Relaxed surfaces of N6Hf5Rb (P-3m1)

Miller indices refer to the conventional cell with roughly a = 3.2 Å, c = 34.6 Å. A slab's termination, or an adsorbate's site, needn't be the most stable one. Unless it was free, the lattice is the bulk crystal's, which may come from another functional.

A (0001) slab (20 Hf, 24 N and 4 Rb atoms), relaxed in r2SCAN with the first 38 atoms held:
48
Lattice="3.224 0 0 0 5.5842 0 0 0 50.4998" pbc="T T F"
N 0 0 12.638
N 1.612 2.792 12.638
Hf 0 1.861 14.061
Hf 1.612 4.653 14.061
N 1.612 0.931 15.041
N 0 3.723 15.041
Rb 0 0 17.326
Rb 1.612 2.792 17.326
N 0 1.861 19.637
N 1.612 4.653 19.637
Hf 1.612 0.931 20.612
Hf 0 3.723 20.612
N 0 0 22.057
N 1.612 2.792 22.057
Hf 0 1.861 23.386
Hf 1.612 4.653 23.386
N 1.612 0.931 24.579
N 0 3.723 24.579
Hf 0 0 25.974
Hf 1.612 2.792 25.974
N 1.612 0.931 27.354
N 0 3.723 27.354
Hf 0 1.861 28.649
Hf 1.612 4.653 28.649
N 0 0 29.938
N 1.612 2.792 29.938
Hf 1.612 0.931 31.227
Hf 0 3.723 31.227
N 0 1.861 32.522
N 1.612 4.653 32.522
Hf 0 0 33.902
Hf 1.612 2.792 33.902
N 0 1.861 35.297
N 1.612 4.653 35.297
Hf 1.612 0.931 36.49
Hf 0 3.723 36.49
N 0 0 37.819
N 1.612 2.792 37.819
Rb 0 0.068 8.153
N 1.612 4.675 10.226
N 0 1.839 10.267
Hf 1.612 0.941 11.232
Hf 0 3.708 11.154
Hf 0 1.853 39.277
Hf 1.612 4.663 39.348
N 1.612 0.951 40.2
N 0 3.702 40.244
Rb 1.612 2.726 42.481

A (01-13) slab (40 Hf, 48 N and 8 Rb atoms), relaxed in r2SCAN with the first 59 atoms held:
96
Lattice="3.224 0 0 -1.612 35.5993 0 0 0 31.3339" pbc="T T F"
N 1.612 7.021 12.211
Hf 0 33.998 12.383
N 0 25.788 12.456
Hf 0 16.438 12.804
Hf 0 8.188 12.886
N 0 0 12.953
Hf 1.612 27.411 13.02
Hf 1.612 19.162 13.102
Hf 0 21.981 13.377
Hf 1.612 1.602 13.523
N 1.612 9.812 13.451
N 0 28.578 13.695
Hf 0 11.322 14.043
N 1.612 15.397 14.014
N 1.612 23.555 13.954
Rb 1.612 31.043 14.056
N 0 2.773 14.197
N 0 18.128 14.31
N 0 33.483 14.423
Rb 1.612 5.213 14.564
N 1.612 20.859 14.607
Hf 0 24.934 14.578
N 1.612 12.701 14.666
N 0 7.678 14.925
Hf 1.612 34.655 15.097
Hf 0 14.276 15.243
N 1.612 26.445 15.17
Hf 1.612 17.095 15.518
Hf 1.612 8.845 15.6
N 1.612 0.657 15.667
Hf 0 28.068 15.734
Hf 0 19.819 15.816
Hf 1.612 22.638 16.091
Hf 0 2.259 16.237
N 0 10.469 16.164
N 1.612 29.235 16.409
N 0 16.054 16.727
N 0 24.212 16.667
Hf 1.612 11.979 16.756
Rb 0 31.7 16.77
N 1.612 3.43 16.911
N 1.612 18.785 17.024
N 1.612 34.14 17.137
Rb 0 5.87 17.278
N 0 21.516 17.32
Hf 1.612 25.591 17.291
N 0 13.358 17.38
N 1.612 8.335 17.638
Hf 0 35.312 17.811
N 0 27.101 17.883
Hf 1.612 14.933 17.956
Hf 0 17.752 18.232
Hf 0 9.502 18.314
N 0 1.314 18.381
Hf 1.612 28.725 18.448
Hf 1.612 20.476 18.53
N 1.612 11.126 18.878
Hf 1.612 2.916 18.95
N 0 29.892 19.123
Rb 1.612 31.253 6.879
Hf 0 20.658 8.292
N 1.612 22.204 8.561
N 0 32.502 8.781
N 1.612 19.473 9.262
Hf 0 23.565 9.279
Hf 1.612 33.431 9.644
N 1.612 25.048 9.757
N 0 35.045 10.318
Hf 0 26.549 10.433
Hf 0 18.547 10.531
Hf 1.612 21.298 10.758
Rb 0 30.269 10.773
N 1.612 27.783 10.929
Hf 0 0.828 10.972
Rb 0 4.841 11.21
N 0 22.869 11.265
N 1.612 2.075 11.476
N 1.612 17.37 11.573
N 1.612 32.855 11.643
N 0 20.182 11.932
Hf 1.612 24.267 11.905
Hf 0 12.644 19.432
N 1.612 16.731 19.404
N 0 4.009 19.604
N 0 19.544 19.763
N 1.612 14.041 20.07
N 0 9.116 20.418
Hf 0 15.611 20.577
Rb 1.612 6.176 20.671
Hf 1.612 18.364 20.804
Hf 1.612 10.351 20.872
N 0 11.851 21.597
Hf 1.612 13.341 22.055
N 0 17.437 22.072
N 0 14.704 22.774
Hf 1.612 16.252 23.042

A (01-12) slab (40 Hf, 48 N and 8 Rb atoms), relaxed in r2SCAN with the first 54 atoms held:
96
Lattice="3.224 0 0 0 35.0476 0 0 0 30.9453" pbc="T T F"
Hf 0 16.4 12.462
N 1.612 9.744 12.594
N 1.612 32.824 12.64
N 0 2.669 12.793
N 0 25.749 12.839
Hf 1.612 19.093 12.97
Rb 1.612 5.073 13.347
Hf 0 11.204 13.301
Hf 0 33.94 13.402
Hf 0 21.882 13.463
Hf 1.612 27.324 13.527
N 1.612 15.269 13.587
N 0 7.503 13.898
N 1.612 12.53 14.029
N 1.612 0.445 14.094
N 0 17.969 14.094
N 1.612 23.407 14.159
N 0 28.435 14.291
N 1.612 20.668 14.601
Hf 1.612 8.614 14.662
Hf 0 14.055 14.726
Hf 0 1.998 14.787
Rb 1.612 30.864 14.841
Hf 0 24.733 14.888
Hf 1.612 16.845 15.219
N 0 10.189 15.35
N 0 33.269 15.396
N 1.612 3.114 15.549
N 1.612 26.194 15.595
Hf 0 19.537 15.727
Rb 0 5.518 16.104
Hf 1.612 11.649 16.057
Hf 1.612 22.327 16.219
Hf 1.612 34.385 16.159
N 0 15.714 16.344
Hf 0 27.768 16.284
N 1.612 7.947 16.655
N 0 12.975 16.786
N 0 0.89 16.851
N 1.612 18.414 16.851
N 0 23.852 16.916
N 1.612 28.88 17.047
Hf 0 9.059 17.418
N 0 21.113 17.358
Hf 1.612 2.442 17.543
Hf 1.612 14.5 17.482
Hf 1.612 25.178 17.645
Rb 0 31.309 17.598
Hf 0 17.29 17.975
N 1.612 10.634 18.106
N 1.612 33.713 18.153
N 0 3.559 18.306
N 0 26.638 18.352
Hf 1.612 19.982 18.483
Rb 1.612 31.63 7.733
Hf 0 20.956 8.292
N 1.612 22.477 8.678
N 1.612 19.699 9.165
Hf 0 23.777 9.499
N 0 32.709 9.744
N 1.612 25.218 10.091
Hf 0 18.677 10.358
Hf 1.612 33.564 10.673
Hf 1.612 21.402 10.799
Hf 0 26.663 10.878
N 1.612 7.114 11.243
N 1.612 17.421 11.305
N 0 22.932 11.426
N 0 0.095 11.455
N 1.612 27.853 11.472
Rb 0 30.326 11.54
Hf 0 8.06 11.867
N 0 20.199 11.882
Hf 1.612 1.451 12.178
Hf 1.612 24.274 12.173
Hf 0 12.108 18.773
Hf 0 34.931 18.767
N 1.612 16.183 19.063
Hf 1.612 28.323 19.078
Rb 1.612 6.056 19.406
N 1.612 1.239 19.49
N 0 8.529 19.473
N 1.612 13.451 19.519
N 0 18.961 19.64
N 0 29.269 19.702
Hf 1.612 9.719 20.067
Hf 0 14.98 20.147
Hf 0 2.819 20.273
Hf 1.612 17.705 20.587
N 0 11.164 20.855
N 1.612 3.673 21.202
Hf 1.612 12.605 21.446
N 0 16.683 21.78
N 0 13.905 22.268
Hf 1.612 15.426 22.654
Rb 0 4.752 23.212

A (01-11) slab (40 Hf, 48 N and 8 Rb atoms), relaxed in r2SCAN with the first 51 atoms held:
96
Lattice="3.224 0 0 -1.612 34.7123 0 0 0 30.4529" pbc="T T F"
N 1.612 0.225 12.443
Hf 1.612 24.149 12.38
Hf 0 11.013 12.507
N 0 7.276 12.808
Hf 1.612 18.903 12.804
Rb 0 30.264 12.82
N 1.612 15.042 13.115
N 0 25.548 13.201
Hf 0 1.717 13.257
N 1.612 12.277 13.338
Hf 0 21.644 13.516
N 1.612 32.617 13.564
Hf 1.612 8.323 13.657
N 0 17.693 13.835
Hf 1.612 27.063 14.012
N 1.612 2.769 14.105
Hf 0 13.742 14.154
N 1.612 23.109 14.332
Hf 0 33.669 14.413
N 0 9.838 14.469
N 1.612 20.344 14.555
Rb 0 5.122 14.849
Hf 1.612 16.483 14.866
N 0 28.11 14.862
N 0 0.449 15.226
Hf 0 24.373 15.163
Hf 1.612 11.237 15.29
N 1.612 7.5 15.591
Hf 0 19.127 15.587
Rb 1.612 30.489 15.604
N 0 15.267 15.898
Hf 1.612 1.942 16.04
N 1.612 25.773 15.984
N 0 12.501 16.121
Hf 1.612 21.869 16.299
N 0 32.841 16.347
Hf 0 8.547 16.44
N 1.612 17.918 16.618
Hf 0 27.288 16.796
N 0 2.994 16.889
Hf 1.612 13.967 16.937
N 0 23.334 17.115
Hf 1.612 33.893 17.196
N 1.612 10.062 17.252
N 0 20.568 17.338
Rb 1.612 5.347 17.632
Hf 0 16.708 17.649
N 1.612 28.335 17.645
Hf 1.612 24.598 17.946
N 1.612 0.674 18.01
Hf 0 11.462 18.073
N 1.612 32.308 8
Hf 0 21.133 8.288
N 1.612 22.617 8.79
Hf 0 33.167 8.776
N 1.612 19.804 9.06
Rb 1.612 30.023 9.178
Hf 0 23.863 9.705
N 1.612 34.674 9.798
N 1.612 7.369 10.048
Hf 0 18.7 10.172
N 1.612 25.259 10.398
Hf 1.612 1.228 10.617
N 0 32.257 10.73
Hf 0 8.151 10.847
Hf 1.612 21.384 10.818
N 1.612 17.387 11.044
N 0 2.419 11.298
Rb 1.612 4.883 11.282
Hf 0 26.621 11.337
Hf 1.612 33.283 11.542
N 0 22.849 11.561
N 1.612 9.834 11.785
N 0 20.091 11.805
N 1.612 27.798 11.994
Hf 0 16.312 12.187
Hf 1.612 19.297 18.269
N 0 7.827 18.428
N 1.612 15.513 18.646
N 0 25.785 18.679
Hf 0 2.183 18.805
N 1.612 12.752 18.895
Hf 1.612 8.943 19.139
Rb 0 30.587 19.298
N 0 18.221 19.412
Hf 0 14.221 19.634
Hf 1.612 27.42 19.601
N 1.612 3.087 19.72
N 0 10.355 20.029
Hf 1.612 16.907 20.28
N 0 28.239 20.397
Hf 1.612 11.743 20.75
N 0 15.799 21.391
Rb 0 4.399 21.516
N 0 12.983 21.662
Hf 1.612 14.472 22.166

A (10-10) slab (40 Hf, 48 N and 8 Rb atoms), relaxed in r2SCAN with the first 48 atoms held:
96
Lattice="3.224 0 0 0 34.5998 0 0 0 29.8605" pbc="T T F"
N 1.612 2.403 12.603
Hf 1.612 7.974 12.603
N 1.612 11.941 12.603
N 1.612 14.716 12.603
Hf 1.612 18.589 12.603
Hf 1.612 23.852 12.603
N 1.612 27.601 12.603
Hf 1.612 33.177 12.603
N 0 0 13.534
Rb 0 4.688 13.534
N 0 9.419 13.534
Hf 0 13.336 13.534
N 0 17.3 13.534
Hf 0 21.264 13.534
N 0 25.181 13.534
Rb 0 29.912 13.534
Hf 1.612 1.423 14.465
N 1.612 6.999 14.465
Hf 1.612 10.748 14.465
Hf 1.612 16.011 14.465
N 1.612 19.884 14.465
N 1.612 22.659 14.465
Hf 1.612 26.626 14.465
N 1.612 32.197 14.465
N 0 2.403 15.396
Hf 0 7.974 15.396
N 0 11.941 15.396
N 0 14.716 15.396
Hf 0 18.589 15.396
Hf 0 23.852 15.396
N 0 27.601 15.396
Hf 0 33.177 15.396
N 1.612 0 16.326
Rb 1.612 4.688 16.326
N 1.612 9.419 16.326
Hf 1.612 13.336 16.326
N 1.612 17.3 16.326
Hf 1.612 21.264 16.326
N 1.612 25.181 16.326
Rb 1.612 29.912 16.326
Hf 0 1.423 17.257
N 0 6.999 17.257
Hf 0 10.748 17.257
Hf 0 16.011 17.257
N 0 19.884 17.257
N 0 22.659 17.257
Hf 0 26.626 17.257
N 0 32.197 17.257
Hf 0 21.209 8.292
N 1.612 7.299 8.947
N 1.612 19.813 8.947
N 1.612 22.649 8.917
N 1.612 32.462 8.931
Hf 0 8.089 9.779
Hf 0 33.239 9.782
Hf 0 23.824 9.928
Rb 1.612 30.055 9.875
Rb 1.612 4.926 9.963
Hf 0 18.616 9.965
N 1.612 17.228 10.721
Hf 1.612 21.239 10.826
N 1.612 25.153 10.762
N 1.612 0.135 10.87
N 1.612 9.589 10.894
N 0 7.053 11.644
N 0 19.864 11.706
N 0 22.637 11.683
N 0 32.24 11.661
Hf 0 1.238 11.797
Hf 0 10.665 11.794
Hf 0 16.065 11.779
Hf 0 26.463 11.784
Hf 1.612 8.137 18.076
Hf 1.612 18.535 18.081
Hf 1.612 23.935 18.066
Hf 1.612 33.362 18.064
N 1.612 2.359 18.199
N 1.612 11.962 18.178
N 1.612 14.736 18.155
N 1.612 27.547 18.216
Hf 0 13.36 19.034
N 0 25.01 18.966
N 0 34.465 18.99
N 0 9.447 19.099
N 0 17.372 19.139
Hf 1.612 10.776 19.933
Hf 1.612 15.984 19.896
Rb 0 29.674 19.898
Rb 0 4.545 19.986
Hf 1.612 1.361 20.079
Hf 1.612 26.511 20.082
N 0 2.138 20.929
N 0 11.951 20.943
N 0 14.787 20.913
N 0 27.301 20.913
Hf 1.612 13.391 21.568

A (10-11) slab (40 Hf, 48 N and 8 Rb atoms), relaxed in r2SCAN with the first 50 atoms held:
96
Lattice="3.224 0 0 1.612 34.7123 0 0 0 30.1535" pbc="T T F"
Hf 1.612 15.435 12.214
Rb 3.224 29.366 12.405
Hf 3.224 7.349 12.495
N 1.612 19.296 12.526
N 1.612 22.061 12.749
N 3.224 11.304 12.815
N 3.224 34.039 12.782
N 3.224 14.069 13.038
Hf 1.612 26.015 13.068
Rb 1.612 3.999 13.159
Hf 3.224 17.93 13.349
N 1.612 8.715 13.539
N 1.612 31.569 13.516
Hf 3.224 0.669 13.824
Hf 3.224 23.176 13.773
Hf 1.612 12.619 13.854
N 3.224 26.913 14.074
N 1.612 16.57 14.173
N 3.224 6.228 14.272
Hf 1.612 20.521 14.492
Hf 3.224 32.471 14.523
Hf 3.224 9.965 14.574
N 1.612 1.572 14.83
N 1.612 24.425 14.807
Hf 3.224 15.211 14.997
Rb 1.612 29.141 15.188
Hf 1.612 7.125 15.278
N 3.224 19.071 15.309
N 3.224 21.837 15.532
N 1.612 11.079 15.598
N 1.612 33.814 15.565
N 1.612 13.844 15.821
Rb 3.224 3.775 15.942
Hf 3.224 25.791 15.851
Hf 1.612 17.705 16.132
N 3.224 8.49 16.322
N 3.224 31.344 16.299
Hf 1.612 0.445 16.607
Hf 3.224 12.394 16.637
Hf 1.612 22.951 16.556
N 1.612 26.688 16.857
N 3.224 16.346 16.956
N 1.612 6.003 17.055
Hf 3.224 20.297 17.275
Hf 1.612 32.246 17.306
Hf 1.612 9.74 17.357
N 3.224 1.347 17.613
N 3.224 24.201 17.59
Hf 1.612 14.986 17.78
Rb 3.224 28.917 17.971
N 1.612 32.23 7.949
Rb 1.612 29.674 8.412
N 3.224 6.957 8.803
Hf 3.224 32.905 8.882
Hf 1.612 20.795 9.219
Rb 3.224 4.5 9.631
Hf 1.612 7.681 9.69
N 3.224 19.377 9.782
N 3.224 22.174 9.969
N 1.612 34.268 10.134
Hf 3.224 26.08 10.377
Hf 1.612 18.138 10.711
N 3.224 31.705 10.66
N 3.224 9.096 10.923
Hf 1.612 23.323 10.936
Hf 1.612 0.62 11.154
N 1.612 27.044 11.197
N 3.224 16.692 11.328
N 1.612 6.507 11.471
Hf 1.612 32.549 11.634
Hf 3.224 20.708 11.771
Hf 1.612 10.095 11.901
N 3.224 1.751 12.018
N 3.224 24.622 12.032
Hf 3.224 7.085 17.953
N 1.612 18.768 18.052
N 1.612 21.582 18.163
N 3.224 33.383 18.242
N 3.224 10.875 18.37
N 3.224 13.638 18.572
Hf 3.224 17.409 18.812
Hf 1.612 25.819 18.937
N 1.612 8.277 19.095
Hf 1.612 12.192 19.339
Hf 3.224 23.016 19.305
Hf 3.224 0.129 19.391
Rb 1.612 3.293 19.507
N 3.224 26.795 19.508
N 1.612 16.173 19.774
Hf 3.224 9.546 20.022
N 1.612 23.911 20.053
N 1.612 0.841 20.295
Hf 3.224 14.73 20.412
N 1.612 10.632 21.128
N 1.612 13.458 21.33
Hf 3.224 12.014 21.868
